Relaxed structures: Na2Li2SrP2

One point defect at a time was put into Na2Li2SrP2: Na-on-Li antisite; P vacancy. The perfect cell has 49 atoms. Its lattice was held, and the atoms relaxed.

A neutral Na-on-Li antisite in Na2Li2SrP2 (R-3m), 49-atom cell, relaxed in r2SCAN:
{"group": "R3", "cell": {"a": 11.775, "c": 25.542}, "sites": [["Li", "3a", 0, 0, 0.2727], ["Li", "9b", 0.0479, 0.8117, 0.1095], ["Li", "9b", 0.0483, 0.8103, 0.9389], ["Li", "9b", 0.1418, 0.4308, 0.443], ["Li", "9b", 0.1428, 0.4283, 0.2699], ["Na", "3a", 0, 0, 0.4422], ["Na", "3a", 0, 0, 0.722], ["Na", "3a", 0, 0, 0.9925], ["Na", "9b", 0.048, 0.8118, 0.6584], ["Na", "9b", 0.0487, 0.8054, 0.3881], ["Na", "9b", 0.14, 0.4261, 0.9931], ["Na", "9b", 0.1467, 0.4289, 0.7218], ["P", "3a", 0, 0, 0.1125], ["P", "3a", 0, 0, 0.6001], ["P", "9b", 0.0457, 0.8086, 0.7789], ["P", "9b", 0.0473, 0.8093, 0.2696], ["P", "9b", 0.1332, 0.4165, 0.1123], ["P", "9b", 0.1437, 0.4287, 0.6021], ["Sr", "3a", 0, 0, 0.8573], ["Sr", "9b", 0.049, 0.8063, 0.524], ["Sr", "9b", 0.1447, 0.4293, 0.8573]]}

A neutral Na-on-Li antisite in Na2Li2SrP2 (R-3m), 49-atom cell, relaxed in PBEsol:
{"group": "R3", "cell": {"a": 11.703, "c": 25.338}, "sites": [["Li", "3a", 0, 0, 0.272], ["Li", "9b", 0.0477, 0.8116, 0.1107], ["Li", "9b", 0.0481, 0.8101, 0.9379], ["Li", "9b", 0.1419, 0.4309, 0.4442], ["Li", "9b", 0.1428, 0.4282, 0.2687], ["Na", "3a", 0, 0, 0.4415], ["Na", "3a", 0, 0, 0.7222], ["Na", "3a", 0, 0, 0.9925], ["Na", "9b", 0.0485, 0.8126, 0.6582], ["Na", "9b", 0.0489, 0.8042, 0.3879], ["Na", "9b", 0.1398, 0.4259, 0.9932], ["Na", "9b", 0.1469, 0.4289, 0.7219], ["P", "3a", 0, 0, 0.114], ["P", "3a", 0, 0, 0.5987], ["P", "9b", 0.0457, 0.8087, 0.7804], ["P", "9b", 0.0474, 0.8093, 0.2684], ["P", "9b", 0.1328, 0.416, 0.1138], ["P", "9b", 0.1436, 0.4288, 0.6008], ["Sr", "3a", 0, 0, 0.8575], ["Sr", "9b", 0.0488, 0.8068, 0.5238], ["Sr", "9b", 0.1451, 0.4294, 0.8575]]}

A neutral Na-on-Li antisite in Na2Li2SrP2 (R-3m), 49-atom cell, relaxed in r2SCAN+rVV10:
{"group": "R3", "cell": {"a": 11.742, "c": 25.414}, "sites": [["Li", "3a", 0, 0, 0.2728], ["Li", "9b", 0.0478, 0.8116, 0.1095], ["Li", "9b", 0.0482, 0.8102, 0.939], ["Li", "9b", 0.1418, 0.4308, 0.4429], ["Li", "9b", 0.1428, 0.4283, 0.27], ["Na", "3a", 0, 0, 0.442], ["Na", "3a", 0, 0, 0.7218], ["Na", "3a", 0, 0, 0.9927], ["Na", "9b", 0.048, 0.8118, 0.6586], ["Na", "9b", 0.0486, 0.8055, 0.388], ["Na", "9b", 0.14, 0.4261, 0.9933], ["Na", "9b", 0.1467, 0.4289, 0.7216], ["P", "3a", 0, 0, 0.1125], ["P", "3a", 0, 0, 0.6], ["P", "9b", 0.0457, 0.8087, 0.7789], ["P", "9b", 0.0473, 0.8094, 0.2695], ["P", "9b", 0.1332, 0.4165, 0.1124], ["P", "9b", 0.1437, 0.4287, 0.602], ["Sr", "3a", 0, 0, 0.8573], ["Sr", "9b", 0.0489, 0.8064, 0.5239], ["Sr", "9b", 0.1448, 0.4293, 0.8573]]}

A neutral P vacancy in Na2Li2SrP2 (R-3m), 49-atom cell, spin-polarized, relaxed in r2SCAN:
{"group": "R3", "cell": {"a": 11.775, "c": 25.542}, "sites": [["Li", "3a", 0, 0, 0.1282], ["Li", "3a", 0, 0, 0.3021], ["Li", "9b", 0.0476, 0.8107, 0.9651], ["Li", "9b", 0.0492, 0.8108, 0.7962], ["Li", "9b", 0.1335, 0.4173, 0.1296], ["Li", "9b", 0.1422, 0.4292, 0.298], ["Na", "3a", 0, 0, 0.5812], ["Na", "3a", 0, 0, 0.8503], ["Na", "9b", 0.0474, 0.8072, 0.518], ["Na", "9b", 0.0489, 0.8119, 0.2455], ["Na", "9b", 0.1419, 0.428, 0.5785], ["Na", "9b", 0.1457, 0.4295, 0.8506], ["P", "3a", 0, 0, 0.9688], ["P", "9b", 0.0477, 0.8092, 0.6366], ["P", "9b", 0.0484, 0.8092, 0.1257], ["P", "9b", 0.1433, 0.4273, 0.4592], ["P", "9b", 0.1433, 0.4289, 0.9707], ["Sr", "3a", 0, 0, 0.7145], ["Sr", "9b", 0.05, 0.8004, 0.3786], ["Sr", "9b", 0.1431, 0.4289, 0.7134]]}

A neutral P vacancy in Na2Li2SrP2 (R-3m), 49-atom cell, spin-polarized, relaxed in PBEsol:
{"group": "R3", "cell": {"a": 11.703, "c": 25.338}, "sites": [["Li", "3a", 0, 0, 0.1275], ["Li", "3a", 0, 0, 0.3028], ["Li", "9b", 0.0477, 0.8108, 0.9658], ["Li", "9b", 0.0495, 0.8111, 0.7957], ["Li", "9b", 0.1344, 0.4185, 0.1277], ["Li", "9b", 0.1422, 0.4292, 0.2992], ["Na", "3a", 0, 0, 0.5809], ["Na", "3a", 0, 0, 0.8505], ["Na", "9b", 0.0472, 0.8074, 0.5177], ["Na", "9b", 0.0484, 0.8117, 0.2455], ["Na", "9b", 0.1419, 0.4281, 0.5785], ["Na", "9b", 0.1452, 0.4294, 0.8505], ["P", "3a", 0, 0, 0.9702], ["P", "9b", 0.0479, 0.8096, 0.6378], ["P", "9b", 0.0484, 0.8092, 0.1244], ["P", "9b", 0.1434, 0.4272, 0.4579], ["P", "9b", 0.1435, 0.4293, 0.9725], ["Sr", "3a", 0, 0, 0.7146], ["Sr", "9b", 0.0501, 0.7997, 0.3786], ["Sr", "9b", 0.1437, 0.4291, 0.7135]]}

A neutral P vacancy in Na2Li2SrP2 (R-3m), 49-atom cell, spin-polarized, relaxed in r2SCAN+rVV10:
{"group": "R3", "cell": {"a": 11.742, "c": 25.414}, "sites": [["Li", "3a", 0, 0, 0.1284], ["Li", "3a", 0, 0, 0.3019], ["Li", "9b", 0.0476, 0.8106, 0.9651], ["Li", "9b", 0.0493, 0.8109, 0.7963], ["Li", "9b", 0.1343, 0.4183, 0.1295], ["Li", "9b", 0.1422, 0.4292, 0.2979], ["Na", "3a", 0, 0, 0.5807], ["Na", "3a", 0, 0, 0.8504], ["Na", "9b", 0.0475, 0.807, 0.5181], ["Na", "9b", 0.0487, 0.8119, 0.2453], ["Na", "9b", 0.1419, 0.4281, 0.5784], ["Na", "9b", 0.1453, 0.4294, 0.8507], ["P", "3a", 0, 0, 0.9689], ["P", "9b", 0.0478, 0.8093, 0.6366], ["P", "9b", 0.0484, 0.8092, 0.1257], ["P", "9b", 0.1433, 0.4273, 0.4592], ["P", "9b", 0.1434, 0.429, 0.9707], ["Sr", "3a", 0, 0, 0.7144], ["Sr", "9b", 0.05, 0.8005, 0.3786], ["Sr", "9b", 0.1431, 0.4289, 0.7135]]}
